Relaxed structures: P63/mmc Ti3SiC2(0001) on Fm-3m Pd(111)

7 cells of Ti3SiC2(0001) on 9 of Pd(111), with [41-50] along [10-1]; the film is strained by +1.9% and +1.9% in the plane and −1.4% along its normal. The learned potential PET-MAD placed the film on the substrate, for up to three pairs of terminations. DFT then relaxed up to 6 Å on each side of the interface, with the rest of the substrate held and the rest of the film rigid, and the same atoms of each slab alone.

The interface (28 C, 54 Pd, 14 Si and 42 Ti atoms), relaxed in r2SCAN+rVV10:
138
Lattice="8.2673 0 0 -4.1336 7.1597 0 0 0 43.2" pbc="T T F"
Pd 1.381 0.795 7.111
Pd 4.136 0.795 7.111
Pd 6.892 0.795 7.111
Pd 0.003 3.182 7.111
Pd 2.758 3.182 7.111
Pd 5.514 3.182 7.111
Pd -1.375 5.568 7.111
Pd 1.381 5.568 7.111
Pd 4.136 5.568 7.111
Pd 0.001 1.588 9.366
Pd 2.757 1.588 9.366
Pd 5.513 1.588 9.366
Pd -1.377 3.975 9.366
Pd 1.379 3.975 9.366
Pd 4.135 3.975 9.366
Pd -2.755 6.361 9.366
Pd 0.001 6.361 9.366
Pd 2.757 6.361 9.366
Pd 0 0 11.593
Pd 2.756 0 11.593
Pd 5.512 0 11.593
Pd -1.378 2.387 11.593
Pd 1.378 2.387 11.593
Pd 4.134 2.387 11.593
Pd -2.756 4.773 11.593
Pd 0 4.773 11.593
Pd 2.756 4.773 11.593
Pd 1.357 0.802 13.839
Pd 4.114 0.804 13.825
Pd 6.881 0.807 13.84
Pd -0.008 3.192 13.831
Pd 2.739 3.199 13.825
Pd 5.499 3.188 13.825
Pd -1.401 5.575 13.832
Pd 1.363 5.59 13.833
Pd 4.113 5.585 13.841
Pd 0.014 1.597 16.115
Pd 2.737 1.601 16.06
Pd 5.518 1.567 16.065
Pd -1.357 3.959 16.085
Pd 1.39 4.012 16.087
Pd 4.155 3.986 16.062
Pd -2.763 6.357 16.112
Pd -0.027 6.359 16.088
Pd 2.759 6.377 16.117
Pd 4.14 2.371 18.238
Pd 2.706 0.059 18.375
Pd 6.866 2.308 18.393
Pd 1.381 2.47 18.376
Pd -2.686 4.737 18.383
Pd 0.004 4.773 18.423
Pd 2.86 4.794 18.378
Pd 1.337 7.104 18.387
Pd 0.014 0.017 18.475
Ti 6.56 0.421 20.565
Ti 1.209 1.393 20.57
Ti 4.174 2.462 20.584
Ti -1.147 3.494 20.561
Ti 1.788 4.483 20.56
Ti 4.736 5.546 20.563
Ti -0.526 6.536 20.56
C 4.762 0.756 21.625
C -0.55 1.786 21.638
C 2.392 2.788 21.625
C 5.343 3.827 21.629
C 0.031 4.84 21.648
C 2.967 5.863 21.633
C -2.318 6.871 21.635
Ti 0.031 0.066 22.937
Ti 2.986 1.085 22.925
Ti 5.941 2.117 22.928
Ti 0.622 3.134 22.924
Ti 3.57 4.162 22.926
Ti -1.74 5.183 22.924
Ti 1.216 6.205 22.925
C 6.526 0.409 24.186
C 1.213 1.429 24.186
C 4.164 2.453 24.185
C -1.151 3.476 24.188
C 1.802 4.497 24.188
C 4.753 5.521 24.186
C -0.559 6.545 24.187
Ti 4.747 0.749 25.274
Ti -0.568 1.772 25.274
Ti 2.385 2.794 25.274
Ti 5.338 3.817 25.274
Ti 0.023 4.84 25.274
Ti 2.976 5.863 25.274
Ti -2.339 6.886 25.274
Si 0.026 0.067 27.271
Si 2.979 1.089 27.271
Si 5.931 2.112 27.271
Si 0.617 3.135 27.271
Si 3.569 4.158 27.271
Si -1.745 5.181 27.271
Si 1.207 6.203 27.271
Ti 4.751 0.749 29.267
Ti -0.563 1.772 29.267
Ti 2.389 2.795 29.267
Ti 5.342 3.817 29.267
Ti 0.027 4.84 29.267
Ti 2.98 5.863 29.267
Ti -2.335 6.886 29.267
C 6.523 0.408 30.356
C 1.208 1.431 30.356
C 4.16 2.454 30.356
C -1.154 3.476 30.356
C 1.798 4.499 30.356
C 4.751 5.522 30.356
C -0.564 6.545 30.356
Ti 0.026 0.064 31.631
Ti 2.978 1.087 31.631
Ti 5.931 2.11 31.631
Ti 0.616 3.133 31.631
Ti 3.569 4.156 31.631
Ti -1.746 5.178 31.631
Ti 1.207 6.201 31.631
C 4.751 0.747 32.896
C -0.564 1.77 32.896
C 2.389 2.793 32.896
C 5.342 3.816 32.896
C 0.027 4.839 32.896
C 2.98 5.862 32.896
C -2.335 6.884 32.896
Ti 6.522 0.406 33.992
Ti 1.208 1.429 33.992
Ti 4.16 2.451 33.992
Ti -1.154 3.474 33.992
Ti 1.798 4.497 33.992
Ti 4.751 5.52 33.992
Ti -0.564 6.543 33.992
Si 0.016 0.074 36.125
Si 2.969 1.097 36.125
Si 5.921 2.12 36.125
Si 0.606 3.143 36.125
Si 3.559 4.165 36.125
Si -1.756 5.188 36.125
Si 1.197 6.211 36.125

The strained slab of P63/mmc Ti3SiC2(0001) alone (28 C, 14 Si and 42 Ti atoms), relaxed in r2SCAN+rVV10:
84
Lattice="8.2673 0 0 -4.1336 7.1597 0 0 0 28.8" pbc="T T F"
Ti 6.536 0.412 6.624
Ti 1.221 1.435 6.624
Ti 4.174 2.458 6.624
Ti -1.141 3.481 6.624
Ti 1.812 4.503 6.624
Ti 4.765 5.526 6.624
Ti -0.55 6.549 6.624
C 4.759 0.752 7.619
C -0.556 1.775 7.619
C 2.397 2.798 7.619
C 5.349 3.821 7.619
C 0.035 4.844 7.619
C 2.987 5.867 7.619
C -2.328 6.889 7.619
Ti 0.035 0.071 8.95
Ti 2.988 1.094 8.95
Ti 5.941 2.117 8.95
Ti 0.626 3.14 8.95
Ti 3.578 4.163 8.95
Ti -1.736 5.186 8.95
Ti 1.216 6.208 8.95
C 6.532 0.411 10.203
C 1.218 1.433 10.203
C 4.17 2.456 10.203
C -1.144 3.479 10.203
C 1.808 4.502 10.203
C 4.761 5.525 10.203
C -0.554 6.548 10.203
Ti 4.758 0.749 11.285
Ti -0.557 1.772 11.285
Ti 2.396 2.795 11.285
Ti 5.348 3.818 11.285
Ti 0.034 4.841 11.285
Ti 2.986 5.864 11.285
Ti -2.328 6.886 11.285
Si 0.037 0.067 13.282
Si 2.989 1.09 13.282
Si 5.942 2.113 13.282
Si 0.627 3.136 13.282
Si 3.58 4.159 13.282
Si -1.735 5.181 13.282
Si 1.218 6.204 13.282
Ti 4.762 0.75 15.278
Ti -0.553 1.772 15.278
Ti 2.4 2.795 15.278
Ti 5.352 3.818 15.278
Ti 0.038 4.841 15.278
Ti 2.99 5.864 15.278
Ti -2.324 6.886 15.278
C 6.533 0.409 16.367
C 1.219 1.431 16.367
C 4.171 2.454 16.367
C -1.143 3.477 16.367
C 1.809 4.5 16.367
C 4.762 5.523 16.367
C -0.553 6.545 16.367
Ti 0.036 0.065 17.642
Ti 2.989 1.088 17.642
Ti 5.942 2.111 17.642
Ti 0.627 3.133 17.642
Ti 3.579 4.156 17.642
Ti -1.735 5.179 17.642
Ti 1.217 6.202 17.642
C 4.762 0.748 18.907
C -0.553 1.771 18.907
C 2.4 2.794 18.907
C 5.352 3.817 18.907
C 0.038 4.839 18.907
C 2.99 5.862 18.907
C -2.324 6.885 18.907
Ti 6.533 0.407 20.003
Ti 1.219 1.429 20.003
Ti 4.171 2.452 20.003
Ti -1.143 3.475 20.003
Ti 1.809 4.498 20.003
Ti 4.762 5.521 20.003
Ti -0.553 6.543 20.003
Si 0.027 0.075 22.136
Si 2.979 1.098 22.136
Si 5.932 2.12 22.136
Si 0.617 3.143 22.136
Si 3.57 4.166 22.136
Si -1.745 5.189 22.136
Si 1.208 6.212 22.136

The interface (28 C, 54 Pd, 14 Si and 42 Ti atoms), relaxed in r2SCAN+rVV10:
138
Lattice="8.2673 0 0 -4.1336 7.1597 0 0 0 43.2" pbc="T T F"
Pd 1.381 0.795 7.347
Pd 4.136 0.795 7.347
Pd 6.892 0.795 7.347
Pd 0.003 3.182 7.347
Pd 2.758 3.182 7.347
Pd 5.514 3.182 7.347
Pd -1.375 5.568 7.347
Pd 1.381 5.568 7.347
Pd 4.136 5.568 7.347
Pd 0.001 1.588 9.602
Pd 2.757 1.588 9.602
Pd 5.513 1.588 9.602
Pd -1.377 3.975 9.602
Pd 1.379 3.975 9.602
Pd 4.135 3.975 9.602
Pd -2.755 6.361 9.602
Pd 0.001 6.361 9.602
Pd 2.757 6.361 9.602
Pd 0 0 11.83
Pd 2.756 0 11.83
Pd 5.512 0 11.83
Pd -1.378 2.387 11.83
Pd 1.378 2.387 11.83
Pd 4.134 2.387 11.83
Pd -2.756 4.773 11.83
Pd 0 4.773 11.83
Pd 2.756 4.773 11.83
Pd 1.369 0.806 14.066
Pd 4.111 0.799 14.06
Pd 6.869 0.798 14.064
Pd -0.011 3.195 14.067
Pd 2.746 3.191 14.082
Pd 5.492 3.196 14.067
Pd -1.402 5.588 14.061
Pd 1.352 5.572 14.079
Pd 4.115 5.588 14.084
Pd 0.015 1.583 16.281
Pd 2.76 1.566 16.35
Pd 5.501 1.579 16.283
Pd 1.422 3.939 16.346
Pd -1.374 4.001 16.285
Pd 4.152 4.026 16.339
Pd 2.708 6.341 16.337
Pd -0.016 6.374 16.338
Pd -2.729 6.381 16.356
Pd 6.871 2.394 18.509
Pd 4.111 2.482 18.515
Pd 0.075 4.737 18.517
Pd 4.035 7.12 18.513
Pd 5.342 0.042 18.688
Pd 1.411 2.23 18.694
Pd -2.647 4.912 18.701
Pd 2.753 4.776 18.85
Pd 2.754 0.002 19.96
Si 0.627 0.817 20.519
Si 4.531 1.425 20.514
Si 1.28 3.763 20.455
Si 4.374 4.007 20.453
Si -1.032 4.908 20.522
Si 2.597 6.553 20.457
Si 6.891 2.378 20.757
Ti 2.171 1.711 22.519
Ti 2.753 4.772 22.539
Ti -2.572 5.795 22.518
Ti 0.396 6.805 22.517
Ti 7.472 0.692 22.628
Ti 5.131 2.726 22.625
Ti -0.205 3.735 22.627
C 3.328 3.065 23.642
C 0.99 5.127 23.643
C 3.945 6.121 23.646
C -1.378 7.158 23.594
C 5.686 0.996 23.681
C 0.424 2.038 23.681
C -1.981 4.117 23.682
Ti 0.993 0.333 24.918
Ti 3.924 1.352 24.915
Ti 1.582 3.4 24.922
Ti 4.524 4.441 24.921
Ti -0.792 5.462 24.919
Ti 2.153 6.468 24.92
Ti 6.884 2.383 24.951
C 7.476 0.677 26.195
C 2.161 1.7 26.195
C 5.114 2.723 26.195
C -0.201 3.746 26.195
C 2.752 4.768 26.195
C -2.563 5.791 26.195
C 0.389 6.814 26.195
Ti 5.704 1.018 27.284
Ti 0.389 2.041 27.284
Ti 3.342 3.064 27.284
Ti -1.973 4.087 27.284
Ti 0.98 5.109 27.284
Ti 3.932 6.132 27.284
Ti -1.382 7.155 27.284
Si 0.978 0.337 29.282
Si 3.931 1.36 29.282
Si 6.883 2.383 29.282
Si 1.569 3.406 29.282
Si 4.521 4.428 29.282
Si -0.793 5.451 29.282
Si 2.159 6.474 29.282
Ti 5.702 1.022 31.279
Ti 0.387 2.045 31.279
Ti 3.34 3.068 31.279
Ti -1.975 4.09 31.279
Ti 0.978 5.113 31.279
Ti 3.93 6.136 31.279
Ti -1.384 7.159 31.279
C 7.473 0.679 32.359
C 2.159 1.702 32.359
C 5.111 2.725 32.359
C -0.203 3.748 32.359
C 2.749 4.771 32.359
C -2.565 5.793 32.359
C 0.387 6.816 32.359
Ti 0.977 0.34 33.615
Ti 3.929 1.362 33.615
Ti 6.882 2.385 33.615
Ti 1.567 3.408 33.615
Ti 4.52 4.431 33.615
Ti -0.795 5.454 33.615
Ti 2.158 6.476 33.615
C 5.701 1.02 34.935
C 0.387 2.043 34.935
C 3.339 3.066 34.935
C -1.975 4.089 34.935
C 0.977 5.112 34.935
C 3.93 6.134 34.935
C -1.385 7.157 34.935
Ti 7.471 0.68 35.9
Ti 2.157 1.703 35.9
Ti 5.109 2.726 35.9
Ti -0.205 3.749 35.9
Ti 2.747 4.771 35.9
Ti -2.567 5.794 35.9
Ti 0.385 6.817 35.9

The strained slab of P63/mmc Ti3SiC2(0001) alone (28 C, 14 Si and 42 Ti atoms), relaxed in r2SCAN+rVV10:
84
Lattice="8.2673 0 0 -4.1336 7.1597 0 0 0 30.24" pbc="T T F"
Si 3.54 2.65 7.417
Si 3.28 0.317 7.527
Si 2.025 5.941 7.547
Si 0.953 0.221 7.621
Si -0.403 2.178 7.631
Si 1.45 3.654 7.556
Si 4.287 5.031 7.703
Ti 5.111 2.811 9.64
Ti 7.5 0.631 9.716
Ti 2.15 1.72 9.708
Ti -2.564 5.843 9.743
Ti 0.426 6.785 9.715
Ti -0.145 3.712 9.773
Ti 2.736 4.726 9.79
C 5.707 1.034 10.703
C -1.96 4.095 10.744
C 2.776 0.018 10.809
C 0.385 2.038 10.827
C 3.377 3.046 10.816
C 0.977 5.109 10.832
C 3.947 6.124 10.823
Ti 3.951 1.364 12.049
Ti 0.991 0.342 12.08
Ti 6.885 2.374 12.065
Ti 1.588 3.391 12.1
Ti 4.539 4.421 12.082
Ti -0.781 5.461 12.07
Ti 2.174 6.473 12.089
C 7.487 0.675 13.342
C 2.172 1.698 13.342
C 5.125 2.721 13.342
C -0.19 3.744 13.342
C 2.763 4.767 13.342
C -2.552 5.79 13.342
C 0.401 6.812 13.342
Ti 5.715 1.016 14.431
Ti 0.4 2.039 14.431
Ti 3.353 3.062 14.431
Ti -1.962 4.085 14.431
Ti 0.991 5.108 14.431
Ti 3.944 6.13 14.431
Ti -1.371 7.153 14.431
Si 0.99 0.336 16.429
Si 3.942 1.358 16.429
Si -1.372 2.381 16.429
Si 1.58 3.404 16.429
Si 4.533 4.427 16.429
Si -0.782 5.45 16.429
Si 2.171 6.472 16.429
Ti 5.713 1.02 18.426
Ti 0.399 2.043 18.426
Ti 3.351 3.066 18.426
Ti -1.963 4.089 18.426
Ti 0.989 5.112 18.426
Ti 3.942 6.134 18.426
Ti -1.373 7.157 18.426
C 7.485 0.678 19.506
C 2.17 1.7 19.506
C 5.123 2.723 19.506
C -0.192 3.746 19.506
C 2.761 4.769 19.506
C -2.554 5.792 19.506
C 0.399 6.815 19.506
Ti 0.988 0.338 20.762
Ti 3.941 1.361 20.762
Ti -1.374 2.383 20.762
Ti 1.578 3.406 20.762
Ti 4.531 4.429 20.762
Ti -0.784 5.452 20.762
Ti 2.169 6.475 20.762
C 5.713 1.019 22.082
C 0.398 2.041 22.082
C 3.351 3.064 22.082
C -1.964 4.087 22.082
C 0.988 5.11 22.082
C 3.941 6.133 22.082
C -1.374 7.155 22.082
Ti 7.483 0.678 23.047
Ti 2.168 1.701 23.047
Ti 5.121 2.724 23.047
Ti -0.194 3.747 23.047
Ti 2.759 4.77 23.047
Ti -2.556 5.793 23.047
Ti 0.397 6.815 23.047
